Relaxed structures from a DFT study of phenol adsorbed on bare Ir(111)

They can include metastable forms and reference structures, such as a clean host or a free molecule. Learned potentials proposed many of the starting structures, and made any amorphous part.

A slab (C6H6Ir64O), relaxed in r2SCAN+rVV10 with the first 32 atoms held:
77
Lattice="10.8437 0 0 -5.4218 9.3909 0 0 0 28" pbc="T T F"
Ir 0 1.565 5
Ir 2.711 1.565 5
Ir 5.422 1.565 5
Ir 8.133 1.565 5
Ir -1.355 3.913 5
Ir 1.355 3.913 5
Ir 4.066 3.913 5
Ir 6.777 3.913 5
Ir -2.711 6.261 5
Ir 0 6.261 5
Ir 2.711 6.261 5
Ir 5.422 6.261 5
Ir -4.066 8.608 5
Ir -1.355 8.608 5
Ir 1.355 8.608 5
Ir 4.066 8.608 5
Ir 1.355 0.783 7.213
Ir 4.066 0.783 7.213
Ir 6.777 0.783 7.213
Ir 9.488 0.783 7.213
Ir 0 3.13 7.213
Ir 2.711 3.13 7.213
Ir 5.422 3.13 7.213
Ir 8.133 3.13 7.213
Ir -1.355 5.478 7.213
Ir 1.355 5.478 7.213
Ir 4.066 5.478 7.213
Ir 6.777 5.478 7.213
Ir -2.711 7.826 7.213
Ir 0 7.826 7.213
Ir 2.711 7.826 7.213
Ir 5.422 7.826 7.213
Ir 0.005 0.002 9.379
Ir -1.356 2.35 9.386
Ir 4.085 2.328 9.403
Ir 6.77 2.329 9.401
Ir 1.368 2.35 9.388
Ir -2.705 4.691 9.389
Ir 0.007 4.72 9.409
Ir 2.716 4.695 9.396
Ir 5.428 4.684 9.387
Ir -4.056 7.041 9.379
Ir 1.348 7.047 9.41
Ir 4.065 7.04 9.382
Ir -1.338 7.051 9.415
Ir -2.691 9.379 9.404
Ir 0.011 9.379 9.427
Ir 2.703 9.379 9.4
Ir 2.67 1.599 11.545
Ir 8.174 1.594 11.544
Ir -2.747 6.226 11.542
Ir 2.755 6.225 11.549
Ir -4.098 8.606 11.546
Ir 4.106 8.61 11.548
Ir -0.002 1.577 11.557
Ir -1.353 3.92 11.562
Ir 1.354 3.92 11.563
Ir 4.08 3.909 11.563
Ir 6.772 3.908 11.564
Ir 5.426 6.257 11.554
Ir 5.421 1.559 11.69
Ir -0.005 6.272 11.673
Ir -1.438 8.623 11.675
Ir 1.445 8.612 11.681
C 5.39 0.733 13.693
C 0.026 7.075 13.697
C 1.244 7.912 13.73
C -1.251 9.285 13.749
C 1.214 9.338 13.734
C -1.208 7.865 13.84
H 3.262 0.356 14.124
H 7.528 0.467 14.073
H 2.149 7.423 14.076
H -2.294 6.326 14.162
H 5.372 1.602 14.353
H 0.06 6.208 14.358
O -2.295 7.272 14.39

A slab (C6H6Ir64O), relaxed in rev-vdW-DF2 with the first 32 atoms held:
77
Lattice="10.9141 0 0 -5.4571 9.4519 0 0 0 28.182" pbc="T T F"
Ir 0 1.575 5.033
Ir 2.729 1.575 5.033
Ir 5.457 1.575 5.033
Ir 8.186 1.575 5.033
Ir -1.364 3.938 5.033
Ir 1.364 3.938 5.033
Ir 4.092 3.938 5.033
Ir 6.821 3.938 5.033
Ir -2.729 6.302 5.033
Ir 0 6.302 5.033
Ir 2.729 6.302 5.033
Ir 5.457 6.302 5.033
Ir -4.092 8.664 5.033
Ir -1.364 8.664 5.033
Ir 1.364 8.664 5.033
Ir 4.092 8.664 5.033
Ir 1.364 0.788 7.26
Ir 4.092 0.788 7.26
Ir 6.821 0.788 7.26
Ir 9.55 0.788 7.26
Ir 0 3.15 7.26
Ir 2.729 3.15 7.26
Ir 5.457 3.15 7.26
Ir 8.186 3.15 7.26
Ir -1.364 5.514 7.26
Ir 1.364 5.514 7.26
Ir 4.092 5.514 7.26
Ir 6.821 5.514 7.26
Ir -2.729 7.877 7.26
Ir 0 7.877 7.26
Ir 2.729 7.877 7.26
Ir 5.457 7.877 7.26
Ir 0.009 0.004 9.434
Ir -1.363 2.365 9.445
Ir 1.377 2.363 9.448
Ir 5.463 4.716 9.45
Ir -4.081 7.086 9.444
Ir 4.091 7.088 9.448
Ir 4.112 2.344 9.464
Ir 6.814 2.344 9.463
Ir -2.722 4.724 9.45
Ir 2.736 4.726 9.457
Ir 0.008 4.75 9.467
Ir -1.348 7.093 9.472
Ir 1.356 7.096 9.47
Ir -2.708 9.439 9.465
Ir 0.001 9.44 9.486
Ir 2.721 9.439 9.464
Ir 0.001 1.586 11.632
Ir 2.689 1.608 11.621
Ir 8.231 1.609 11.62
Ir -1.358 3.948 11.635
Ir 1.364 3.943 11.636
Ir 4.109 3.931 11.639
Ir 6.818 3.934 11.638
Ir -2.764 6.268 11.625
Ir 2.77 6.262 11.627
Ir 5.464 6.298 11.634
Ir -4.126 8.664 11.624
Ir 4.133 8.668 11.628
Ir 0.004 6.31 11.736
Ir 1.45 8.676 11.739
Ir 5.471 1.57 11.763
Ir -1.447 8.674 11.76
C 5.494 0.728 13.776
C 0.018 7.125 13.774
C -1.212 7.946 13.821
C -1.205 9.379 13.823
C 1.271 9.357 13.814
C 1.255 7.923 13.855
H 3.162 7.693 14.128
H 3.354 0.436 14.183
H 7.63 0.397 14.192
H -2.115 7.44 14.172
O 2.328 7.213 14.337
H 5.509 1.603 14.44
H 0.025 6.24 14.423

A slab (C6H6Ir64O), relaxed in vdW-DF2 with the first 32 atoms held:
77
Lattice="11.2731 0 0 -5.6365 9.7628 0 0 0 29.1088" pbc="T T F"
Ir 0 1.627 5.198
Ir 2.818 1.627 5.198
Ir 5.637 1.627 5.198
Ir 8.455 1.627 5.198
Ir -1.409 4.068 5.198
Ir 1.409 4.068 5.198
Ir 4.227 4.068 5.198
Ir 7.045 4.068 5.198
Ir -2.818 6.509 5.198
Ir 0 6.509 5.198
Ir 2.818 6.509 5.198
Ir 5.637 6.509 5.198
Ir -4.227 8.949 5.198
Ir -1.409 8.949 5.198
Ir 1.409 8.949 5.198
Ir 4.227 8.949 5.198
Ir 1.409 0.814 7.499
Ir 4.227 0.814 7.499
Ir 7.045 0.814 7.499
Ir 9.864 0.814 7.499
Ir 0 3.254 7.499
Ir 2.818 3.254 7.499
Ir 5.637 3.254 7.499
Ir 8.455 3.254 7.499
Ir -1.409 5.695 7.499
Ir 1.409 5.695 7.499
Ir 4.227 5.695 7.499
Ir 7.045 5.695 7.499
Ir -2.818 8.136 7.499
Ir 0 8.136 7.499
Ir 2.818 8.136 7.499
Ir 5.637 8.136 7.499
Ir 0.004 0.006 9.737
Ir -1.411 2.446 9.744
Ir 1.419 2.446 9.75
Ir -4.219 7.32 9.745
Ir 4.222 7.321 9.75
Ir 4.246 2.419 9.77
Ir 7.029 2.419 9.77
Ir -2.814 4.879 9.753
Ir 0.003 4.925 9.786
Ir 2.82 4.879 9.758
Ir 5.638 4.869 9.754
Ir -1.398 7.335 9.786
Ir 1.393 7.335 9.789
Ir -2.797 9.752 9.777
Ir -0.005 9.754 9.796
Ir 2.799 9.751 9.774
Ir -0.002 1.64 12.009
Ir 2.767 1.671 11.996
Ir 8.506 1.671 11.994
Ir -1.406 4.079 12.015
Ir 1.406 4.078 12.018
Ir 4.245 4.051 12.021
Ir 7.032 4.053 12.019
Ir -2.87 6.457 11.999
Ir 2.871 6.457 11.998
Ir 5.638 6.505 12.013
Ir -4.275 8.949 12.002
Ir 4.271 8.953 12.008
Ir 1.522 8.961 12.095
Ir 5.664 1.605 12.19
Ir 0.002 6.524 12.155
Ir -1.53 8.955 12.155
C 5.696 0.643 14.241
C -0.064 7.374 14.295
C -1.274 8.232 14.312
C 1.273 9.535 14.298
C -1.213 9.657 14.306
C 1.182 8.123 14.461
H 3.55 0.44 14.639
H -2.192 7.761 14.637
H 7.817 0.244 14.659
H 5.746 1.522 14.884
H -0.118 6.464 14.887
H 3.062 7.894 14.881
O 2.23 7.388 14.953
